Relaxed structures: KInTe

In KInTe, every K atom was replaced by Na, Rb or Cs. Each began in the structure of KInTe, and the atoms and the lattice relaxed within its symmetry.

KInTe (Cmcm), relaxed in r2SCAN (VASP):
{"group": "Cmcm", "cell": {"a": 4.41, "b": 18.742, "c": 5.371}, "sites": [["In", "4c", 0, 0.0301, 0.25], ["K", "4c", 0, 0.172, 0.75], ["Te", "4c", 0, 0.3641, 0.75]]}

KInTe (Cmcm), relaxed in PBEsol (GPAW):
{"group": "Cmcm", "cell": {"a": 4.338, "b": 18.496, "c": 5.319}, "sites": [["In", "4c", 0, 0.03, 0.25], ["K", "4c", 0, 0.1716, 0.75], ["Te", "4c", 0, 0.3636, 0.75]]}

KInTe (Cmcm), relaxed in MS0 (VASP):
{"group": "Cmcm", "cell": {"a": 4.414, "b": 18.78, "c": 5.381}, "sites": [["In", "4c", 0, 0.0298, 0.25], ["K", "4c", 0, 0.1721, 0.75], ["Te", "4c", 0, 0.3654, 0.75]]}

NaInTe (Cmcm), relaxed in PBEsol (GPAW):
{"group": "Cmcm", "cell": {"a": 4.172, "b": 17.618, "c": 5.073}, "sites": [["In", "4c", 0, 0.0338, 0.25], ["Na", "4c", 0, 0.1716, 0.75], ["Te", "4c", 0, 0.3518, 0.75]]}

RbInTe (Cmcm), relaxed in PBEsol (GPAW):
{"group": "Cmcm", "cell": {"a": 4.426, "b": 18.984, "c": 5.44}, "sites": [["In", "4c", 0, 0.0284, 0.25], ["Rb", "4c", 0, 0.1729, 0.75], ["Te", "4c", 0, 0.3695, 0.75]]}

CsInTe (Cmcm), relaxed in PBEsol (GPAW):
{"group": "Cmcm", "cell": {"a": 4.508, "b": 19.583, "c": 5.554}, "sites": [["Cs", "4c", 0, 0.1753, 0.75], ["In", "4c", 0, 0.026, 0.25], ["Te", "4c", 0, 0.3767, 0.75]]}

CsInTe (Cmcm), relaxed in MS0 (VASP):
{"group": "Cmcm", "cell": {"a": 4.59, "b": 20.067, "c": 5.651}, "sites": [["Cs", "4c", 0, 0.1749, 0.75], ["In", "4c", 0, 0.026, 0.25], ["Te", "4c", 0, 0.3789, 0.75]]}

RbInTe (Cmcm), held on the lattice of KInTe, relaxed in r2SCAN (VASP):
{"group": "Cmcm", "cell": {"a": 4.415, "b": 18.722, "c": 5.362}, "sites": [["In", "4c", 0, 0.0281, 0.25], ["Rb", "4c", 0, 0.1746, 0.75], ["Te", "4c", 0, 0.3683, 0.75]]}

RbInTe (Cmcm), held on the lattice of KInTe, relaxed in PBEsol (GPAW):
{"group": "Cmcm", "cell": {"a": 4.345, "b": 18.476, "c": 5.312}, "sites": [["In", "4c", 0, 0.0279, 0.25], ["Rb", "4c", 0, 0.1741, 0.75], ["Te", "4c", 0, 0.3678, 0.75]]}
